Relaxed crystal structures

Ag3Ge5P6 (I-43m), relaxed in HSE06:
{"group": "I-43m", "cell": {"a": 10.36}, "sites": [["Ag", "12e", 0.1969, 0, 0], ["Ge", "8c", 0.212, 0.212, 0.212], ["Ge", "12d", 0.25, 0.5, 0], ["P", "24g", 0.1289, 0.1289, 0.6389]]}
